Relaxed structures from a DFT study of Ge on S's site in free-standing monolayer GeS (puckered)

They can include metastable forms and reference structures, such as a clean host or a free molecule. Learned potentials proposed many of the starting structures, and made any amorphous part.

A slab (Ge51S49), relaxed in HSE06:
100
Lattice="17.7165 0 0 0 23.2662 0 0 0 19" pbc="T T F"
Ge 0.004 23.053 7.844
Ge 3.615 23.233 8.038
Ge 14.104 23.236 8.033
Ge 0.002 18.479 8.095
S 1.825 21.538 8.069
S 15.897 21.542 8.065
Ge 7.121 23.191 8.057
Ge 10.597 23.192 8.055
Ge 3.54 18.536 8.2
Ge 7.087 18.474 8.155
Ge 10.634 18.475 8.156
Ge 14.181 18.539 8.202
S 5.346 21.579 8.312
S 8.86 21.555 8.343
S 12.374 21.581 8.31
Ge 7.056 4.665 8.384
Ge 10.655 4.666 8.383
Ge 0 13.849 8.402
Ge 3.534 13.861 8.404
Ge 7.076 13.877 8.403
Ge 10.642 13.877 8.402
Ge 14.183 13.86 8.404
Ge 3.471 4.597 8.491
Ge 14.236 4.608 8.483
Ge 0 9.222 8.546
Ge 3.521 9.23 8.528
Ge 7.078 9.246 8.496
Ge 10.634 9.247 8.496
Ge 14.194 9.232 8.526
S 8.861 16.873 8.53
S 5.294 3.027 8.626
S 12.419 3.031 8.621
S 8.856 3.064 8.556
Ge 0.001 4.553 8.585
S 1.775 16.929 8.552
S 5.287 16.922 8.576
S 12.434 16.925 8.578
S 15.944 16.931 8.552
S 5.307 7.64 8.811
S 8.857 7.644 8.796
S 12.406 7.643 8.81
S 1.769 12.263 8.777
S 5.308 12.275 8.769
S 8.858 12.294 8.758
S 12.408 12.274 8.768
S 15.948 12.263 8.776
S 1.746 2.939 8.866
S 15.962 2.951 8.851
S 1.763 7.62 8.87
S 15.952 7.621 8.868
Ge 0.001 0.575 10.233
S 0.001 19.436 10.308
S 3.642 0.44 10.395
S 14.077 0.446 10.388
S 7.129 0.572 10.372
S 10.59 0.574 10.37
S 7.083 19.291 10.399
S 10.639 19.293 10.4
S 3.485 19.438 10.445
S 14.238 19.446 10.446
Ge 1.701 21.102 10.375
Ge 16.024 21.107 10.37
S 7.086 5.254 10.715
S 10.628 5.255 10.713
S 0.001 14.684 10.658
S 3.531 14.688 10.665
S 7.08 14.691 10.664
S 10.639 14.691 10.664
S 14.187 14.687 10.665
Ge 8.86 20.894 10.666
Ge 5.34 20.96 10.652
Ge 12.38 20.965 10.65
Ge 5.326 2.082 10.835
Ge 12.392 2.085 10.83
Ge 8.859 2.179 10.782
S 3.556 5.268 10.787
S 14.156 5.271 10.783
S 0 9.982 10.828
S 3.545 9.982 10.813
S 7.088 9.984 10.786
S 10.626 9.985 10.785
S 14.17 9.981 10.812
S 17.714 5.266 10.87
Ge 1.764 16.306 10.881
Ge 5.306 16.306 10.899
Ge 8.86 16.313 10.866
Ge 12.413 16.305 10.901
Ge 15.954 16.306 10.882
Ge 1.937 1.974 11.08
Ge 15.781 1.986 11.064
Ge 5.329 6.865 11.089
Ge 8.857 6.85 11.067
Ge 12.384 6.867 11.087
Ge 1.774 11.593 11.089
Ge 5.318 11.594 11.075
Ge 8.857 11.598 11.062
Ge 12.398 11.594 11.074
Ge 15.942 11.593 11.089
Ge 1.784 6.864 11.156
Ge 15.928 6.867 11.154

A slab (Ge51S49, net moment 2 μB), relaxed in HSE06:
100
Lattice="17.7165 0 0 0 23.2662 0 0 0 19" pbc="T T F"
Ge 10.609 23.186 8.035
Ge 14.111 23.189 8.002
Ge 7.086 18.51 8.091
Ge 10.626 18.492 8.075
Ge 14.163 18.538 8.11
Ge 3.544 18.566 8.138
Ge 17.713 18.559 8.102
Ge 3.586 23.238 8.117
Ge 7.108 23.192 8.062
Ge 17.698 23.157 8.079
Ge 7.051 4.633 8.196
Ge 14.181 4.635 8.199
Ge 10.609 4.658 8.162
Ge 14.194 9.231 8.241
Ge 7.081 9.27 8.225
Ge 10.639 9.254 8.225
Ge 0.001 13.884 8.198
Ge 3.531 13.887 8.198
Ge 7.076 13.89 8.191
Ge 10.636 13.891 8.185
Ge 14.184 13.886 8.189
S 15.902 21.58 8.232
Ge 0.069 4.542 8.302
Ge 3.513 4.58 8.267
Ge 0.002 9.226 8.258
Ge 3.522 9.245 8.251
S 1.799 21.585 8.264
S 8.863 21.567 8.347
S 12.374 21.571 8.331
S 8.847 3.039 8.426
S 12.389 3.039 8.408
S 5.298 16.935 8.447
S 8.852 16.895 8.416
S 12.408 16.908 8.423
S 15.953 16.957 8.446
S 5.335 21.59 8.36
S 5.314 3.001 8.513
S 15.936 2.973 8.483
S 12.41 7.639 8.536
S 5.313 7.663 8.535
S 8.856 7.661 8.525
S 1.767 12.282 8.532
S 5.302 12.287 8.522
S 8.857 12.293 8.508
S 12.411 12.288 8.512
S 15.951 12.282 8.525
S 1.764 16.971 8.462
S 1.764 7.625 8.58
S 15.954 7.617 8.571
S 1.8 2.946 8.697
S 10.62 0.646 10.33
S 14.081 0.597 10.336
S 7.145 0.613 10.363
S 10.628 19.248 10.354
S 3.534 19.337 10.416
S 7.096 19.264 10.368
S 14.175 19.31 10.38
S 17.699 19.391 10.373
S 3.656 0.543 10.454
S 3.567 5.334 10.548
S 7.088 5.321 10.501
S 10.624 5.303 10.478
S 14.166 5.272 10.509
S 3.54 9.974 10.542
S 7.088 9.987 10.52
S 10.633 9.979 10.515
S 14.175 9.971 10.527
S 17.714 9.971 10.545
S 7.079 14.639 10.473
S 10.633 14.636 10.468
S 14.181 14.649 10.47
S -0.002 14.65 10.478
S 3.532 14.653 10.479
Ge 0.168 0.442 10.573
Ge 15.915 2.004 10.609
S 17.709 5.267 10.58
Ge 12.38 20.87 10.646
Ge 1.746 20.991 10.565
Ge 15.942 21.014 10.552
Ge 8.865 2.242 10.692
Ge 12.358 2.256 10.673
Ge 8.858 16.248 10.731
Ge 12.402 16.256 10.735
Ge 5.344 20.905 10.67
Ge 8.868 20.864 10.651
Ge 5.361 2.172 10.776
Ge 5.33 6.941 10.83
Ge 8.86 6.916 10.812
Ge 12.401 6.892 10.82
Ge 1.767 11.581 10.834
Ge 5.312 11.588 10.823
Ge 8.863 11.593 10.807
Ge 12.406 11.585 10.811
Ge 15.943 11.581 10.826
Ge 1.764 16.262 10.762
Ge 5.311 16.258 10.752
Ge 15.946 16.263 10.75
Ge 1.77 6.895 10.874
Ge 15.936 6.878 10.858
Ge 1.974 2.171 10.998

A slab (Ge51S49, charge -1, net moment 1 μB), relaxed in r2SCAN+rVV10:
100
Lattice="17.6653 0 0 0 23.0312 0 0 0 19" pbc="T T F"
Ge 0.002 22.885 8.008
Ge 7.073 18.277 8.077
Ge 10.594 18.277 8.076
Ge 0.001 18.422 8.138
Ge 3.591 22.976 8.067
Ge 7.091 22.954 8.061
Ge 10.577 22.953 8.06
Ge 14.076 22.975 8.065
Ge 3.555 18.388 8.16
Ge 14.112 18.389 8.161
S 1.831 21.314 8.198
S 15.838 21.314 8.197
Ge 3.471 4.546 8.338
Ge 14.196 4.548 8.336
Ge 7.039 4.603 8.265
Ge 10.628 4.604 8.265
Ge 7.057 9.184 8.325
Ge 10.61 9.184 8.325
Ge 0.001 13.77 8.276
Ge 3.515 13.767 8.267
Ge 7.055 13.758 8.255
Ge 10.612 13.758 8.255
Ge 14.153 13.767 8.266
S 5.343 21.337 8.326
S 8.833 21.326 8.33
S 12.324 21.336 8.326
Ge 0.002 4.467 8.419
Ge 0.001 9.148 8.368
Ge 3.505 9.159 8.352
Ge 14.162 9.159 8.351
S 5.294 16.707 8.444
S 8.833 16.663 8.419
S 12.373 16.706 8.443
S 5.292 2.981 8.538
S 8.833 3.013 8.482
S 12.375 2.982 8.536
S 1.755 16.809 8.483
S 15.913 16.809 8.483
S 5.293 7.58 8.635
S 8.833 7.586 8.623
S 12.374 7.58 8.635
S 1.757 12.163 8.614
S 5.278 12.162 8.594
S 8.833 12.16 8.58
S 12.389 12.162 8.594
S 15.91 12.163 8.614
S 1.774 2.906 8.734
S 15.893 2.908 8.731
S 1.756 7.548 8.685
S 15.911 7.548 8.685
S 7.083 19.023 10.344
S 10.584 19.022 10.343
Ge 0 0.409 10.434
S 3.638 0.482 10.405
S 14.029 0.483 10.403
S 7.108 0.583 10.369
S 10.559 0.583 10.367
S 3.542 19.125 10.413
S 14.126 19.125 10.414
S 0.002 19.255 10.393
S 0.001 14.539 10.545
S 3.518 14.534 10.54
S 7.058 14.491 10.534
S 10.609 14.491 10.534
S 14.15 14.535 10.54
Ge 1.711 20.923 10.525
Ge 15.961 20.926 10.524
S 3.549 5.245 10.638
S 7.067 5.242 10.585
S 10.6 5.242 10.584
S 14.118 5.245 10.637
S 3.528 9.888 10.644
S 7.064 9.898 10.619
S 10.603 9.899 10.619
S 14.139 9.888 10.643
Ge 8.834 20.629 10.634
Ge 5.331 20.662 10.648
Ge 12.338 20.661 10.648
Ge 8.834 2.187 10.737
S 0.001 5.213 10.709
S 0.001 9.888 10.658
Ge 5.307 2.118 10.786
Ge 12.36 2.118 10.784
Ge 5.303 16.14 10.766
Ge 8.833 16.105 10.753
Ge 12.365 16.141 10.765
Ge 1.763 16.166 10.79
Ge 15.905 16.167 10.79
Ge 5.303 6.846 10.927
Ge 8.834 6.837 10.909
Ge 12.364 6.846 10.926
Ge 1.765 11.501 10.922
Ge 5.293 11.504 10.902
Ge 8.834 11.511 10.887
Ge 12.374 11.504 10.901
Ge 15.902 11.501 10.922
Ge 1.867 1.996 10.992
Ge 15.799 1.998 10.99
Ge 1.769 6.818 10.984
Ge 15.897 6.819 10.984

A slab (Ge51S49, charge -1, net moment 1 μB), relaxed in r2SCAN+rVV10:
100
Lattice="17.6653 0 0 0 23.0312 0 0 0 19" pbc="T T F"
Ge 10.589 18.311 8.047
Ge 7.082 22.939 8.038
Ge 10.588 22.934 8.026
Ge 14.085 22.936 7.997
Ge 0.039 4.46 8.121
Ge 3.501 4.527 8.114
Ge 14.174 4.532 8.095
Ge 7.04 4.574 8.095
Ge 10.6 4.588 8.076
Ge 7.061 9.197 8.135
Ge 10.62 9.18 8.14
Ge 0.002 13.792 8.148
Ge 3.516 13.786 8.142
Ge 7.054 13.771 8.132
Ge 10.607 13.775 8.129
Ge 14.15 13.789 8.136
Ge 7.069 18.33 8.065
Ge 3.537 18.424 8.131
Ge 14.116 18.402 8.103
Ge 17.66 18.466 8.125
Ge 3.57 22.969 8.075
Ge 0.002 9.148 8.162
Ge 3.506 9.167 8.154
Ge 14.164 9.155 8.155
S 12.359 2.97 8.34
S 5.336 21.328 8.343
S 8.837 21.324 8.335
S 12.328 21.318 8.33
S 1.787 21.399 8.299
S 15.871 21.398 8.273
Ge 17.66 0.102 8.397
S 1.798 2.894 8.436
S 15.896 2.883 8.351
S 5.303 2.956 8.399
S 8.831 2.986 8.351
S 5.297 7.591 8.423
S 8.836 7.591 8.422
S 12.384 7.566 8.435
S 5.278 12.172 8.443
S 8.832 12.167 8.43
S 12.386 12.177 8.438
S 8.823 16.701 8.368
S 12.362 16.723 8.357
S 1.75 16.836 8.434
S 5.286 16.753 8.387
S 15.916 16.823 8.414
S 1.757 7.548 8.461
S 15.913 7.54 8.463
S 1.758 12.177 8.456
S 15.91 12.18 8.453
S 7.108 0.619 10.326
S 10.589 0.636 10.313
S 14.053 0.6 10.319
S 10.584 19.013 10.338
S 3.625 0.564 10.392
S 0.002 5.158 10.441
S 14.142 5.197 10.411
S 3.549 5.25 10.421
S 7.067 5.266 10.399
S 10.602 5.251 10.388
S 7.065 9.881 10.439
S 10.61 9.877 10.438
S -0.001 14.516 10.433
S 3.518 14.51 10.43
S 7.054 14.469 10.423
S 10.605 14.47 10.418
S 14.145 14.514 10.422
S 7.084 19.03 10.354
S 3.552 19.104 10.408
S 14.109 19.069 10.368
S 17.653 19.233 10.401
S 0 9.869 10.461
S 3.525 9.867 10.457
S 14.143 9.868 10.451
Ge 15.954 1.953 10.58
Ge 8.836 2.232 10.636
Ge 12.35 2.241 10.63
Ge 8.843 20.633 10.636
Ge 12.346 20.631 10.639
Ge 1.762 20.833 10.587
Ge 15.893 20.877 10.588
Ge 5.307 2.193 10.69
Ge 12.394 6.819 10.722
Ge 5.289 6.861 10.718
Ge 8.836 6.856 10.712
Ge 5.289 11.479 10.741
Ge 8.837 11.486 10.728
Ge 12.381 11.481 10.735
Ge 1.759 16.134 10.72
Ge 5.298 16.11 10.691
Ge 8.831 16.077 10.682
Ge 12.362 16.117 10.669
Ge 15.902 16.141 10.706
Ge 5.335 20.673 10.653
Ge 1.853 2.129 10.806
Ge 1.751 6.787 10.755
Ge 15.923 6.771 10.751
Ge 1.761 11.476 10.754
Ge 15.905 11.478 10.75
Ge 0.095 0.318 11.003

A slab (Ge51S49, charge -1, net moment 1 μB), relaxed in HSE06:
100
Lattice="17.7165 0 0 0 23.2662 0 0 0 19" pbc="T T F"
Ge 0.001 23.08 7.995
Ge 3.6 23.173 8.044
Ge 7.111 23.152 8.036
Ge 10.606 23.152 8.035
Ge 14.117 23.173 8.044
Ge 7.093 18.434 8.095
Ge 10.624 18.434 8.095
Ge 0 18.587 8.157
Ge 3.565 18.552 8.18
Ge 14.152 18.552 8.18
S 1.833 21.512 8.188
S 15.885 21.513 8.187
Ge 3.478 4.584 8.344
Ge 7.055 4.638 8.275
Ge 10.662 4.638 8.275
Ge 14.239 4.584 8.344
Ge 0 13.9 8.329
Ge 3.526 13.899 8.322
Ge 7.076 13.893 8.316
Ge 10.641 13.893 8.315
Ge 14.191 13.899 8.322
S 5.358 21.537 8.309
S 8.859 21.527 8.317
S 12.359 21.537 8.308
Ge 0 4.502 8.428
Ge 0 9.243 8.413
Ge 3.519 9.254 8.4
Ge 7.079 9.275 8.378
Ge 10.638 9.275 8.378
Ge 14.198 9.254 8.399
S 5.302 3.015 8.537
S 8.858 3.049 8.478
S 12.415 3.015 8.537
S 8.859 16.822 8.453
S 5.307 16.871 8.478
S 12.41 16.871 8.478
S 1.76 16.976 8.518
S 15.957 16.977 8.518
S 8.859 12.295 8.643
S 1.78 2.944 8.736
S 15.937 2.944 8.735
S 1.763 7.643 8.721
S 15.954 7.643 8.721
S 5.31 7.672 8.678
S 8.858 7.675 8.668
S 12.407 7.672 8.677
S 1.762 12.296 8.673
S 5.296 12.297 8.655
S 12.422 12.297 8.655
S 15.955 12.296 8.673
S 7.128 0.577 10.334
S 10.589 0.577 10.333
S 7.103 19.221 10.347
S 10.614 19.221 10.347
Ge 0 0.418 10.422
S 3.649 0.466 10.373
S 14.069 0.466 10.373
S 3.554 19.329 10.418
S 14.163 19.329 10.418
S 0.001 19.456 10.395
Ge 1.721 21.121 10.516
Ge 15.997 21.121 10.516
S 3.558 5.296 10.643
S 7.087 5.287 10.593
S 10.631 5.286 10.592
S 14.159 5.296 10.642
S 0 14.7 10.587
S 3.528 14.695 10.585
S 7.079 14.653 10.584
S 10.639 14.653 10.584
S 14.189 14.695 10.585
Ge 8.859 20.83 10.622
Ge 5.348 20.868 10.632
Ge 12.37 20.868 10.632
Ge 8.859 2.178 10.714
S 0 5.275 10.713
S 0 9.994 10.7
S 3.539 9.995 10.687
S 7.085 10.005 10.667
S 10.632 10.005 10.667
S 14.178 9.995 10.687
Ge 5.318 2.103 10.766
Ge 12.399 2.103 10.765
Ge 1.768 16.327 10.823
Ge 5.317 16.304 10.799
Ge 8.859 16.271 10.787
Ge 12.4 16.304 10.798
Ge 15.949 16.327 10.823
Ge 8.859 6.876 10.936
Ge 8.859 11.616 10.941
Ge 1.891 1.996 10.979
Ge 15.827 1.996 10.979
Ge 1.777 6.87 11.005
Ge 5.32 6.888 10.952
Ge 12.397 6.888 10.951
Ge 15.94 6.87 11.004
Ge 1.77 11.605 10.972
Ge 5.309 11.609 10.953
Ge 12.408 11.609 10.953
Ge 15.947 11.605 10.971

A slab (Ge51S49, charge -2), relaxed in r2SCAN+rVV10:
100
Lattice="17.6653 0 0 0 23.0312 0 0 0 19" pbc="T T F"
Ge 17.658 22.856 7.911
Ge 7.079 18.221 8.176
Ge 10.595 18.224 8.177
Ge 3.566 22.9 8.219
Ge 7.057 22.917 8.2
Ge 10.581 22.932 8.19
Ge 14.094 22.912 8.206
Ge 3.57 18.407 8.341
Ge 14.099 18.404 8.315
Ge 3.469 4.549 8.431
Ge 14.208 4.532 8.443
Ge 7.038 4.611 8.366
Ge 10.627 4.608 8.369
Ge 7.049 9.217 8.446
Ge 10.622 9.212 8.447
Ge -0.001 13.825 8.447
Ge 3.501 13.815 8.419
Ge 7.058 13.766 8.379
Ge 10.617 13.755 8.375
Ge 14.167 13.798 8.411
Ge 0.003 18.553 8.402
Ge 17.66 4.449 8.508
Ge 0.001 9.175 8.502
Ge 3.498 9.188 8.477
Ge 14.17 9.181 8.479
S 5.316 16.64 8.519
S 8.841 16.608 8.519
S 12.364 16.651 8.533
S 1.821 21.303 8.516
S 5.341 21.292 8.493
S 8.827 21.32 8.451
S 12.307 21.312 8.468
S 15.827 21.29 8.466
S 5.296 2.995 8.639
S 8.831 3.023 8.588
S 12.369 2.99 8.643
S 5.286 7.607 8.746
S 8.833 7.622 8.728
S 12.383 7.599 8.748
S 8.838 12.141 8.685
S 5.258 12.188 8.716
S 12.412 12.172 8.714
S 1.725 16.865 8.66
S 15.935 16.87 8.662
S 1.78 2.909 8.809
S 15.892 2.892 8.844
S 1.754 7.571 8.798
S 15.917 7.568 8.8
S 1.748 12.2 8.764
S 15.921 12.19 8.761
Ge 17.661 0.308 10.352
S 7.108 18.965 10.44
S 10.565 18.977 10.439
S 3.652 0.51 10.529
S 14.006 0.497 10.526
S 7.1 0.595 10.497
S 10.554 0.594 10.491
S 14.066 19.059 10.549
S 7.064 14.465 10.649
S 10.613 14.459 10.648
S 3.604 18.998 10.576
S 14.122 5.247 10.742
S 3.546 5.251 10.736
S 7.068 5.267 10.683
S 10.597 5.264 10.684
S 7.057 9.919 10.737
S 10.612 9.912 10.738
S 3.516 14.576 10.683
S 14.152 14.557 10.677
S 17.662 14.575 10.708
S 17.654 19.314 10.685
Ge 8.828 20.574 10.739
Ge 8.827 2.19 10.845
S 0.004 5.215 10.802
S 0.003 9.903 10.794
S 3.524 9.906 10.768
S 14.146 9.898 10.77
Ge 5.318 16.181 10.849
Ge 5.309 20.551 10.808
Ge 12.329 20.593 10.783
Ge 16.006 21.032 10.845
Ge 5.306 2.142 10.896
Ge 12.353 2.132 10.896
Ge 8.838 16.072 10.856
Ge 1.765 16.221 10.949
Ge 12.353 16.156 10.857
Ge 15.896 16.209 10.949
Ge 1.553 21.137 10.897
Ge 1.795 1.932 11.044
Ge 5.294 6.855 11.029
Ge 8.833 6.86 11.006
Ge 12.373 6.852 11.03
Ge 5.287 11.531 11.015
Ge 8.837 11.531 10.988
Ge 12.383 11.521 11.016
Ge 15.859 1.907 11.08
Ge 1.765 6.816 11.087
Ge 15.905 6.813 11.089
Ge 1.764 11.523 11.057
Ge 15.905 11.518 11.056

A slab (Ge51S49, charge -2), relaxed in r2SCAN+rVV10:
100
Lattice="17.6653 0 0 0 23.0312 0 0 0 19" pbc="T T F"
Ge 7.077 18.275 8
Ge 10.59 18.275 8
Ge 7.076 22.927 8.047
Ge 10.589 22.928 8.045
Ge 14.073 22.956 8.049
Ge 7.036 4.578 8.147
Ge 10.63 4.578 8.147
Ge 3.505 13.812 8.148
Ge 7.055 13.773 8.119
Ge 10.612 13.772 8.118
Ge 14.162 13.812 8.146
Ge 3.561 18.446 8.148
Ge 14.107 18.446 8.146
Ge 3.594 22.955 8.05
Ge 0.001 4.424 8.229
Ge 3.449 4.495 8.192
Ge 14.218 4.494 8.192
Ge 0.001 9.153 8.211
Ge 3.495 9.162 8.195
Ge 7.045 9.188 8.169
Ge 10.621 9.188 8.169
Ge 14.172 9.162 8.194
Ge 0.001 13.822 8.168
Ge 0.001 18.551 8.171
S 1.827 21.373 8.205
S 15.839 21.374 8.205
S 5.306 16.695 8.31
S 8.834 16.651 8.311
S 12.362 16.695 8.311
S 5.349 21.313 8.334
S 8.833 21.319 8.311
S 12.317 21.315 8.332
S 5.293 2.965 8.44
S 8.833 2.998 8.399
S 12.373 2.964 8.44
S 5.262 12.187 8.44
S 8.833 12.154 8.413
S 12.405 12.186 8.439
S 1.735 16.879 8.422
S 15.931 16.879 8.422
Ge 0.001 0.037 8.453
S 1.763 2.867 8.536
S 15.904 2.866 8.538
S 1.751 7.553 8.521
S 5.283 7.582 8.476
S 8.833 7.599 8.464
S 12.384 7.582 8.475
S 15.916 7.553 8.52
S 1.751 12.198 8.472
S 15.916 12.198 8.472
S 7.101 0.604 10.34
S 10.565 0.604 10.339
S 7.101 18.972 10.282
S 10.567 18.974 10.282
S 3.624 0.527 10.385
S 14.041 0.526 10.384
S 7.058 14.462 10.396
S 10.61 14.462 10.395
S 0.001 14.555 10.437
S 3.514 14.556 10.42
S 14.153 14.554 10.42
S 3.592 19.027 10.4
S 14.077 19.032 10.398
S -0.001 19.329 10.436
S 0 5.2 10.55
S 3.534 5.244 10.496
S 14.132 5.245 10.496
S 7.064 5.27 10.451
S 10.602 5.27 10.45
S 0.001 9.902 10.502
S 3.521 9.899 10.484
S 7.056 9.909 10.456
S 10.611 9.908 10.455
S 14.145 9.898 10.482
Ge 8.834 16.067 10.634
Ge 5.313 16.154 10.626
Ge 12.355 16.153 10.627
Ge 5.325 20.58 10.639
Ge 8.833 20.577 10.594
Ge 12.341 20.583 10.636
Ge 1.676 21.044 10.551
Ge 15.985 21.041 10.55
Ge 5.293 2.157 10.713
Ge 8.833 2.203 10.67
Ge 12.373 2.157 10.712
Ge 5.284 11.516 10.739
Ge 8.834 11.52 10.714
Ge 12.383 11.515 10.738
Ge 1.761 16.193 10.7
Ge 15.906 16.191 10.7
Ge 1.75 6.805 10.825
Ge 15.917 6.806 10.824
Ge 5.277 6.853 10.77
Ge 8.833 6.865 10.753
Ge 12.389 6.853 10.768
Ge 1.761 11.513 10.769
Ge 15.905 11.513 10.768
Ge 1.8 2 10.904
Ge 15.87 1.994 10.903
Ge 0.006 0.228 11

A slab (Ge51S49, charge -2), relaxed in HSE06:
100
Lattice="17.7165 0 0 0 23.2662 0 0 0 19" pbc="T T F"
Ge 7.1 18.432 7.919
Ge 10.617 18.432 7.918
Ge 7.075 13.895 8.042
Ge 10.642 13.894 8.04
Ge 7.096 23.128 8.023
Ge 10.619 23.129 8.021
Ge 3.613 23.166 8.028
Ge 14.104 23.167 8.026
Ge 7.068 9.252 8.139
Ge 10.648 9.251 8.138
Ge 0.001 13.943 8.087
Ge 3.516 13.934 8.069
Ge 14.201 13.932 8.067
Ge 3.576 18.621 8.085
Ge 14.141 18.62 8.08
Ge 0.001 18.735 8.092
S 15.891 21.603 8.15
Ge 0.001 4.418 8.246
Ge 3.452 4.499 8.211
Ge 14.266 4.499 8.21
Ge 7.052 4.593 8.163
Ge 10.664 4.593 8.161
Ge 0.001 9.22 8.175
Ge 3.509 9.229 8.162
Ge 14.208 9.228 8.159
S 8.859 16.801 8.216
S 5.318 16.857 8.221
S 12.399 16.858 8.219
S 1.826 21.603 8.151
S 8.858 12.275 8.339
S 1.738 17.058 8.338
S 15.979 17.058 8.336
S 5.365 21.512 8.294
S 8.858 21.52 8.271
S 12.351 21.514 8.29
S 8.858 3.02 8.415
S 1.756 12.32 8.401
S 5.277 12.308 8.369
S 12.44 12.307 8.366
S 15.961 12.32 8.4
Ge 0 0.03 8.496
S 5.305 2.98 8.467
S 12.412 2.98 8.465
S 1.758 7.627 8.508
S 15.96 7.627 8.507
S 5.3 7.652 8.467
S 8.858 7.665 8.457
S 12.417 7.651 8.465
S 1.767 2.869 8.585
S 15.95 2.868 8.583
S 7.125 19.124 10.202
S 10.594 19.125 10.2
S 7.124 0.574 10.317
S 10.593 0.574 10.315
S 7.076 14.609 10.308
S 10.642 14.608 10.307
S 0 14.708 10.343
S 3.522 14.708 10.329
S 14.195 14.707 10.327
S 3.609 19.185 10.339
S 14.109 19.188 10.334
S 3.642 0.476 10.367
S 14.074 0.477 10.366
S 0 10.023 10.444
S 3.532 10.02 10.429
S 7.077 10.03 10.405
S 10.641 10.03 10.403
S 14.185 10.019 10.426
S -0.001 19.514 10.355
S 0 5.27 10.537
S 3.543 5.307 10.493
S 7.084 5.327 10.453
S 10.633 5.327 10.452
S 14.173 5.307 10.491
Ge 8.859 16.214 10.537
Ge 5.328 16.308 10.532
Ge 12.39 16.307 10.53
Ge 8.859 20.725 10.536
Ge 1.67 21.238 10.486
Ge 16.04 21.233 10.485
Ge 8.859 11.646 10.64
Ge 1.765 16.346 10.607
Ge 15.951 16.345 10.605
Ge 5.346 20.731 10.583
Ge 12.371 20.734 10.58
Ge 5.305 2.112 10.719
Ge 12.411 2.113 10.717
Ge 8.858 2.169 10.666
Ge 8.859 6.924 10.743
Ge 1.766 11.636 10.696
Ge 5.3 11.64 10.667
Ge 12.418 11.639 10.665
Ge 15.95 11.636 10.695
Ge 1.756 6.873 10.808
Ge 5.294 6.914 10.757
Ge 12.423 6.914 10.755
Ge 15.961 6.873 10.807
Ge 1.824 1.952 10.926
Ge 15.892 1.952 10.924
Ge -0.001 0.178 11.082

A slab (Ge51S49), relaxed in r2SCAN+rVV10:
100
Lattice="17.6653 0 0 0 23.0312 0 0 0 19" pbc="T T F"
Ge 17.625 22.897 7.505
Ge 14.017 22.898 7.765
S 15.83 21.295 7.856
Ge 3.509 23.013 7.887
Ge 17.629 18.31 8.01
Ge 7.026 22.991 7.959
Ge 10.508 22.965 7.963
Ge 3.626 4.726 8.126
Ge 7.014 18.315 8.095
Ge 10.534 18.318 8.084
Ge 14.09 18.342 8.068
Ge 3.486 18.371 8.107
S 12.237 21.284 8.126
S 1.741 21.356 8.066
Ge 17.651 4.503 8.161
Ge 7.129 4.622 8.181
S 5.262 21.381 8.235
S 1.89 3.096 8.335
Ge 10.729 4.539 8.264
Ge 3.56 9.2 8.329
Ge 7.154 9.189 8.345
Ge 3.524 13.732 8.301
Ge 14.129 13.738 8.309
Ge 17.655 13.724 8.294
Ge 7.063 13.76 8.321
Ge 10.615 13.765 8.323
S 8.76 21.357 8.272
S 5.338 3.035 8.359
S 8.894 2.984 8.411
Ge 14.368 4.309 8.43
Ge 10.684 9.111 8.374
Ge 14.165 9.118 8.385
Ge 17.658 9.149 8.35
S 8.775 16.703 8.468
S 1.725 16.77 8.49
S 5.226 16.758 8.505
S 12.35 16.77 8.502
S 15.861 16.757 8.453
S 16.164 2.687 8.624
S 12.473 2.85 8.555
S 8.899 7.534 8.644
S 1.794 7.579 8.596
S 5.364 7.617 8.595
S 1.76 12.134 8.644
S 12.434 7.481 8.682
S 15.918 7.521 8.677
S 5.302 12.147 8.652
S 15.892 12.14 8.655
S 8.849 12.178 8.666
S 12.37 12.154 8.673
Ge 17.413 0.964 9.776
S 14.005 0.275 10.141
Ge 15.887 20.795 10.12
S 3.46 0.613 10.194
S 10.545 0.548 10.306
S 7.022 0.627 10.266
S 6.99 19.124 10.347
S 10.545 19.115 10.324
S 14.141 19.282 10.332
S 17.606 19.259 10.257
S 3.426 19.25 10.358
Ge 1.699 20.932 10.39
S 0.077 5.16 10.505
S 7.107 5.192 10.521
S 3.607 5.253 10.473
Ge 12.272 20.856 10.498
Ge 5.22 2.198 10.612
Ge 1.751 2.31 10.598
S 10.665 5.118 10.587
S 3.552 9.844 10.648
S 3.497 14.516 10.58
S 7.035 14.53 10.598
S 14.127 14.534 10.584
S 17.641 14.518 10.569
S 10.593 14.553 10.599
Ge 8.773 20.714 10.602
Ge 5.259 20.802 10.571
Ge 8.81 2.183 10.667
S 14.223 5.077 10.682
S 0.014 9.839 10.66
S 10.633 9.838 10.67
S 14.151 9.841 10.684
S 7.107 9.858 10.656
Ge 12.43 1.983 10.775
Ge 1.735 16.132 10.817
Ge 5.258 16.142 10.83
Ge 15.887 16.147 10.792
Ge 8.802 16.165 10.805
Ge 12.361 16.158 10.831
Ge 8.894 6.746 10.914
Ge 15.983 6.717 10.95
Ge 1.803 6.789 10.87
Ge 5.357 6.83 10.868
Ge 12.449 6.695 10.956
Ge 1.777 11.447 10.951
Ge 15.915 11.448 10.963
Ge 5.318 11.453 10.952
Ge 8.872 11.46 10.964
Ge 12.388 11.451 10.975
Ge 15.898 22.949 11.495
